Relaxed crystal structures

KCdAuSe2 (Cmme), relaxed in r2SCAN+rVV10:
{"group": "Cmme", "cell": {"a": 6.562, "b": 14.23, "c": 5.867}, "sites": [["K", "4g", 0, 0.25, 0.2748], ["Cd", "4a", 0.25, 0, 0], ["Au", "4d", 0, 0, 0.5], ["Se", "8m", 0, 0.1238, 0.785]]}

TlAg2GaSe4 (I-4), relaxed in r2SCAN+rVV10:
{"group": "I-4", "cell": {"a": 6.055, "c": 11.589}, "sites": [["Tl", "2a", 0, 0, 0], ["Ag", "2b", 0, 0, 0.5], ["Ag", "2c", 0, 0.5, 0.25], ["Ga", "2d", 0, 0.5, 0.75], ["Se", "8g", 0.2299, 0.2615, 0.634]]}

Al2Se3 (I41md), relaxed in r2SCAN+rVV10:
{"group": "I4_1md", "cell": {"a": 7.054, "c": 10.936}, "sites": [["Al", "8b", 0, 0.2296, 0], ["Se", "4a", 0, 0, 0.6255], ["Se", "8b", 0, 0.2457, 0.2196]]}
